Relaxed crystal structures

BaTa3Zn5 (P-6m2), relaxed in r2SCAN:
{"group": "P-6m2", "cell": {"a": 4.497, "c": 10.511}, "sites": [["Ba", "1a", 0, 0, 0], ["Ta", "1d", "1/3", "2/3", 0.5], ["Ta", "2g", 0, 0, 0.3741], ["Zn", "1f", "2/3", "1/3", 0.5], ["Zn", "2h", "1/3", "2/3", 0.2358], ["Zn", "2i", "2/3", "1/3", 0.2508]]}

BaTa3Zn5 (I4/mmm), relaxed in r2SCAN:
{"group": "I4/mmm", "cell": {"a": 4.703, "c": 32.413}, "sites": [["Ta", "4c", 0, 0.5, 0], ["Ta", "4e", 0, 0, 0.0496], ["Ta", "4e", 0, 0, 0.4551], ["Zn", "8g", 0, 0.5, 0.0925], ["Zn", "4e", 0, 0, 0.1349], ["Zn", "4e", 0, 0, 0.2141], ["Ba", "4e", 0, 0, 0.3266], ["Zn", "4d", 0, 0.5, 0.25]]}

BaTa3Zn5 (P6mm), relaxed in r2SCAN:
{"group": "P6mm", "cell": {"a": 5.469, "c": 45.899}, "sites": [["Zn", "3c", 0.5, 0, 0], ["Ta", "1a", 0, 0, 0.0188], ["Ta", "2b", "1/3", "2/3", 0.0512], ["Ta", "1a", 0, 0, 0.0746], ["Ta", "3c", 0.5, 0, 0.1047], ["Ta", "1a", 0, 0, 0.1331], ["Ta", "2b", "1/3", "2/3", 0.161], ["Ta", "1a", 0, 0, 0.1885], ["Ta", "3c", 0.5, 0, 0.2167], ["Ta", "1a", 0, 0, 0.2456], ["Ta", "2b", "1/3", "2/3", 0.2723], ["Ta", "1a", 0, 0, 0.302], ["Ta", "3c", 0.5, 0, 0.3281], ["Zn", "2b", "1/3", "2/3", 0.3812], ["Ba", "1a", 0, 0, 0.3843], ["Zn", "3c", 0.5, 0, 0.4294], ["Ba", "1a", 0, 0, 0.4776], ["Zn", "2b", "1/3", "2/3", 0.4766], ["Zn", "3c", 0.5, 0, 0.5246], ["Ba", "1a", 0, 0, 0.572], ["Zn", "2b", "1/3", "2/3", 0.5723], ["Zn", "3c", 0.5, 0, 0.6194], ["Ba", "1a", 0, 0, 0.6666], ["Zn", "2b", "1/3", "2/3", 0.6667], ["Zn", "3c", 0.5, 0, 0.7139], ["Ba", "1a", 0, 0, 0.7616], ["Zn", "2b", "1/3", "2/3", 0.7609], ["Zn", "3c", 0.5, 0, 0.8086], ["Ba", "1a", 0, 0, 0.856], ["Zn", "2b", "1/3", "2/3", 0.8562], ["Zn", "3c", 0.5, 0, 0.9039], ["Ba", "1a", 0, 0, 0.9496], ["Zn", "2b", "1/3", "2/3", 0.9527]]}

BaTa3Zn5 (Pmma), relaxed in r2SCAN:
{"group": "Pmma", "cell": {"a": 4.623, "b": 4.62, "c": 67.175}, "sites": [["Ta", "2e", 0.25, 0, 0.0126], ["Ta", "2f", 0.75, 0.5, 0.0126], ["Ta", "2e", 0.75, 0, 0.0374], ["Ta", "2f", 0.25, 0.5, 0.0375], ["Ta", "2e", 0.25, 0, 0.0621], ["Ta", "2f", 0.75, 0.5, 0.0621], ["Ta", "2e", 0.75, 0, 0.0875], ["Ta", "2f", 0.25, 0.5, 0.0877], ["Ta", "2e", 0.25, 0, 0.1122], ["Ta", "2f", 0.75, 0.5, 0.1122], ["Ta", "2e", 0.75, 0, 0.1365], ["Ta", "2f", 0.25, 0.5, 0.135], ["Zn", "2e", 0.25, 0, 0.1581], ["Zn", "2f", 0.75, 0.5, 0.1581], ["Zn", "2e", 0.75, 0, 0.1782], ["Zn", "2e", 0.75, 0, 0.2171], ["Ba", "2f", 0.25, 0.5, 0.1977], ["Zn", "2e", 0.25, 0, 0.2356], ["Zn", "2f", 0.75, 0.5, 0.2357], ["Zn", "2f", 0.25, 0.5, 0.2541], ["Zn", "2f", 0.25, 0.5, 0.2934], ["Ba", "2e", 0.75, 0, 0.2742], ["Zn", "2e", 0.25, 0, 0.3131], ["Zn", "2f", 0.75, 0.5, 0.3134], ["Zn", "2e", 0.75, 0, 0.3342], ["Zn", "2f", 0.25, 0.5, 0.3345], ["Zn", "2e", 0.25, 0, 0.3543], ["Zn", "2e", 0.25, 0, 0.3937], ["Ba", "2f", 0.75, 0.5, 0.3735], ["Zn", "2e", 0.75, 0, 0.412], ["Zn", "2f", 0.25, 0.5, 0.4119], ["Zn", "2f", 0.75, 0.5, 0.4304], ["Zn", "2f", 0.75, 0.5, 0.4696], ["Ba", "2e", 0.25, 0, 0.4506], ["Zn", "2e", 0.75, 0, 0.4899], ["Zn", "2f", 0.25, 0.5, 0.4893]]}

BaTa3Zn5 (P-6m2), relaxed in r2SCAN:
{"group": "P-6m2", "cell": {"a": 4.989, "c": 67.577}, "sites": [["Ta", "1c", "1/3", "2/3", 0], ["Ta", "1e", "2/3", "1/3", 0], ["Ta", "2g", 0, 0, 0.0184], ["Zn", "6n", 0.4976, 0.5024, 0.0371], ["Ta", "2g", 0, 0, 0.0604], ["Zn", "2i", "2/3", "1/3", 0.0674], ["Ta", "2h", "1/3", "2/3", 0.0749], ["Zn", "6n", 0.8357, 0.1643, 0.0978], ["Ta", "2h", "1/3", "2/3", 0.1162], ["Ta", "2g", 0, 0, 0.1355], ["Ta", "2i", "2/3", "1/3", 0.1348], ["Ta", "2h", "1/3", "2/3", 0.1528], ["Zn", "6n", 0.8332, 0.1668, 0.1725], ["Ta", "2h", "1/3", "2/3", 0.1925], ["Ta", "2g", 0, 0, 0.21], ["Ta", "2i", "2/3", "1/3", 0.2099], ["Ta", "2h", "1/3", "2/3", 0.229], ["Zn", "6n", 0.8333, 0.1667, 0.247], ["Ba", "2h", "1/3", "2/3", 0.2853], ["Zn", "2g", 0, 0, 0.3183], ["Zn", "2i", "2/3", "1/3", 0.3183], ["Ba", "2h", "1/3", "2/3", 0.3488], ["Zn", "2g", 0, 0, 0.3788], ["Zn", "2i", "2/3", "1/3", 0.3788], ["Ba", "2h", "1/3", "2/3", 0.4094], ["Zn", "2g", 0, 0, 0.4396], ["Zn", "2i", "2/3", "1/3", 0.4396], ["Ba", "2h", "1/3", "2/3", 0.4697], ["Zn", "1b", 0, 0, 0.5], ["Zn", "1f", "2/3", "1/3", 0.5]]}

BaTa3Zn5 (P6/mmm), relaxed in r2SCAN:
{"group": "P6/mmm", "cell": {"a": 4.996, "c": 34.973}, "sites": [["Ta", "2c", "1/3", "2/3", 0], ["Ta", "2e", 0, 0, 0.0363], ["Zn", "6i", 0.5, 0, 0.0709], ["Ba", "2e", 0, 0, 0.1469], ["Zn", "6i", 0.5, 0, 0.2226], ["Ta", "2e", 0, 0, 0.257], ["Ta", "4h", "1/3", "2/3", 0.2938], ["Ta", "2e", 0, 0, 0.3293], ["Zn", "6i", 0.5, 0, 0.3646], ["Ba", "2e", 0, 0, 0.4382], ["Zn", "2d", "1/3", "2/3", 0.5]]}

BaTa3Zn5 (P2/c), relaxed in r2SCAN:
{"group": "P2/c", "cell": {"a": 5.482, "b": 31.448, "c": 8.145, "beta": 90.37}, "sites": [["Ba", "4g", 0.2372, 0.2416, 0.0817], ["Ba", "4g", 0.2498, 0.4149, 0.5827], ["Ta", "2e", 0, 0.1182, 0.25], ["Ta", "2e", 0, 0.9647, 0.25], ["Ta", "2f", 0.5, 0.1158, 0.25], ["Ta", "2f", 0.5, 0.9623, 0.25], ["Ta", "4g", 0.1655, 0.0385, 0.0874], ["Ta", "4g", 0.1833, 0.1092, 0.5961], ["Ta", "4g", 0.3143, 0.1137, 0.9338], ["Ta", "4g", 0.335, 0.0377, 0.4162], ["Zn", "2e", 0, 0.3459, 0.25], ["Zn", "2e", 0, 0.4826, 0.25], ["Zn", "2e", 0, 0.6886, 0.25], ["Zn", "2e", 0, 0.8199, 0.25], ["Zn", "2f", 0.5, 0.346, 0.25], ["Zn", "2f", 0.5, 0.4825, 0.25], ["Zn", "2f", 0.5, 0.687, 0.25], ["Zn", "2f", 0.5, 0.8215, 0.25], ["Zn", "4g", 0.2505, 0.3485, 0.9746], ["Zn", "4g", 0.251, 0.4144, 0.1629], ["Zn", "4g", 0.2506, 0.48, 0.9734], ["Zn", "4g", 0.2542, 0.3094, 0.4741], ["Zn", "4g", 0.2636, 0.2435, 0.6581], ["Zn", "4g", 0.2761, 0.1812, 0.4429]]}

BaTa2Zn6 (P-6m2), no spin, relaxed in r2SCAN:
{"group": "P-6m2", "cell": {"a": 4.992, "c": 16.678}, "sites": [["Ta", "1c", "1/3", "2/3", 0], ["Ta", "1e", "2/3", "1/3", 0], ["Ta", "2g", 0, 0, 0.0736], ["Zn", "6n", 0.4989, 0.5011, 0.1487], ["Zn", "2g", 0, 0, 0.2383], ["Zn", "2i", "2/3", "1/3", 0.2812], ["Ba", "2h", "1/3", "2/3", 0.3774], ["Zn", "1b", 0, 0, 0.5], ["Zn", "1f", "2/3", "1/3", 0.5]]}

BaTa3Zn5 (P-3m1), relaxed in r2SCAN:
{"group": "P-3m1", "cell": {"a": 4.993, "c": 69.227}, "sites": [["Zn", "3e", 0.5, 0, 0], ["Ta", "2c", 0, 0, 0.0217], ["Zn", "2d", "2/3", "1/3", 0.0298], ["Ta", "2d", "1/3", "2/3", 0.036], ["Zn", "6i", 0.836, 0.164, 0.059], ["Ta", "2d", "1/3", "2/3", 0.0771], ["Ta", "2c", 0, 0, 0.095], ["Ta", "2d", "2/3", "1/3", 0.0951], ["Ta", "2d", "1/3", "2/3", 0.1131], ["Zn", "6i", 0.8357, 0.1643, 0.1312], ["Ta", "2d", "1/3", "2/3", 0.154], ["Zn", "2d", "2/3", "1/3", 0.1608], ["Ta", "2c", 0, 0, 0.1683], ["Zn", "6i", 0.4976, 0.5024, 0.1905], ["Ta", "2c", 0, 0, 0.2084], ["Ta", "2d", "1/3", "2/3", 0.2272], ["Ta", "2d", "2/3", "1/3", 0.2264], ["Ta", "2c", 0, 0, 0.2444], ["Zn", "6i", 0.5004, 0.4996, 0.2625], ["Ba", "2c", 0, 0, 0.3], ["Zn", "2d", "1/3", "2/3", 0.333], ["Zn", "2d", "2/3", "1/3", 0.3328], ["Ba", "2c", 0, 0, 0.3605], ["Ba", "2d", "1/3", "2/3", 0.4145], ["Zn", "2c", 0, 0, 0.4425], ["Zn", "2d", "2/3", "1/3", 0.442], ["Ba", "2d", "1/3", "2/3", 0.4713], ["Zn", "1b", 0, 0, 0.5]]}

BaTa3Zn5 (P-3m1), relaxed in r2SCAN:
{"group": "P-3m1", "cell": {"a": 4.994, "c": 71.207}, "sites": [["Ta", "2d", "1/3", "2/3", -0.0006], ["Ta", "2c", 0, 0, 0.0175], ["Zn", "6i", 0.4974, 0.5026, 0.0352], ["Ta", "2c", 0, 0, 0.057], ["Zn", "2d", "2/3", "1/3", 0.064], ["Ta", "2d", "1/3", "2/3", 0.0713], ["Zn", "6i", 0.8386, 0.1614, 0.0925], ["Ta", "2d", "1/3", "2/3", 0.1135], ["Zn", "2d", "2/3", "1/3", 0.1209], ["Ta", "2c", 0, 0, 0.128], ["Zn", "6i", 0.4975, 0.5025, 0.1496], ["Ta", "2c", 0, 0, 0.1673], ["Ta", "2d", "1/3", "2/3", 0.1848], ["Ta", "2d", "2/3", "1/3", 0.1849], ["Ta", "2c", 0, 0, 0.2022], ["Zn", "6i", 0.4972, 0.5028, 0.22], ["Ta", "2c", 0, 0, 0.2421], ["Zn", "2d", "2/3", "1/3", 0.2484], ["Ta", "2d", "1/3", "2/3", 0.2563], ["Zn", "6i", 0.8351, 0.1649, 0.2771], ["Ba", "2d", "1/3", "2/3", 0.3113], ["Ba", "2c", 0, 0, 0.3676], ["Zn", "2d", "1/3", "2/3", 0.3953], ["Zn", "2d", "2/3", "1/3", 0.3951], ["Ba", "2c", 0, 0, 0.4226], ["Ba", "2d", "1/3", "2/3", 0.475]]}

Ta8Zn11 (P-6m2), no spin, relaxed in r2SCAN:
{"group": "P-6m2", "cell": {"a": 5.013, "c": 13.129}, "sites": [["Ta", "1c", "1/3", "2/3", 0], ["Ta", "1e", "2/3", "1/3", 0], ["Ta", "2g", 0, 0, 0.095], ["Zn", "6n", 0.4974, 0.5026, 0.1905], ["Ta", "2g", 0, 0, 0.3082], ["Zn", "2i", "2/3", "1/3", 0.3459], ["Ta", "2h", "1/3", "2/3", 0.3863], ["Zn", "3k", 0.8387, 0.1613, 0.5]]}

BaTa3Zn5 (P-3m1), relaxed in r2SCAN:
{"group": "P-3m1", "cell": {"a": 5.006, "c": 72.765}, "sites": [["Zn", "3e", 0.5, 0, 0], ["Ta", "2c", 0, 0, 0.0206], ["Zn", "2d", "2/3", "1/3", 0.0283], ["Ta", "2d", "1/3", "2/3", 0.0342], ["Zn", "6i", 0.8361, 0.1639, 0.0561], ["Ta", "2d", "1/3", "2/3", 0.0732], ["Ta", "2c", 0, 0, 0.0903], ["Ta", "2d", "2/3", "1/3", 0.0904], ["Ta", "2d", "1/3", "2/3", 0.1074], ["Zn", "6i", 0.8358, 0.1642, 0.1247], ["Ta", "2d", "1/3", "2/3", 0.1462], ["Zn", "2d", "2/3", "1/3", 0.1527], ["Ta", "2c", 0, 0, 0.1599], ["Zn", "6i", 0.4975, 0.5025, 0.1809], ["Ta", "2c", 0, 0, 0.198], ["Ta", "2d", "1/3", "2/3", 0.2156], ["Ta", "2d", "2/3", "1/3", 0.215], ["Ta", "2c", 0, 0, 0.2321], ["Zn", "6i", 0.5002, 0.4998, 0.2493], ["Ba", "2c", 0, 0, 0.2829], ["Ba", "2d", "1/3", "2/3", 0.3403], ["Zn", "6i", 0.8336, 0.1664, 0.3744], ["Ba", "2d", "1/3", "2/3", 0.4089], ["Ba", "2c", 0, 0, 0.4658], ["Zn", "3f", 0.5, 0, 0.5]]}

BaTa3Zn5 (Cmce), relaxed in r2SCAN:
{"group": "Cmce", "cell": {"a": 5.055, "b": 63.794, "c": 8.703}, "sites": [["Ba", "8f", 0, 0.1587, 0.0587], ["Ba", "8f", 0, 0.2065, 0.5715], ["Ta", "8f", 0, 0.0002, 0.6667], ["Ta", "8f", 0, 0.0193, 0.9998], ["Ta", "8f", 0, 0.0607, 0.0002], ["Ta", "8f", 0, 0.0785, 0.3335], ["Ta", "8f", 0, 0.0796, 0.6659], ["Ta", "8f", 0, 0.0993, 0.9999], ["Zn", "8e", 0.25, 0.0394, 0.25], ["Zn", "8e", 0.25, 0.1166, 0.25], ["Zn", "8e", 0.25, 0.2458, 0.25], ["Zn", "8e", 0.25, 0.3823, 0.25], ["Zn", "8e", 0.25, 0.4602, 0.25], ["Zn", "8f", 0, 0.0396, 0.5005], ["Zn", "8f", 0, 0.1186, 0.4963], ["Zn", "8f", 0, 0.1524, 0.6923], ["Zn", "8f", 0, 0.2096, 0.1931], ["Zn", "8f", 0, 0.2404, 0.9865]]}

Ta4Zn3 (P6/mmm), no spin, relaxed in r2SCAN:
{"group": "P6/mmm", "cell": {"a": 5.019, "c": 5.1}, "sites": [["Ta", "2c", "1/3", "2/3", 0], ["Ta", "2e", 0, 0, 0.2392], ["Zn", "3g", 0.5, 0, 0.5]]}
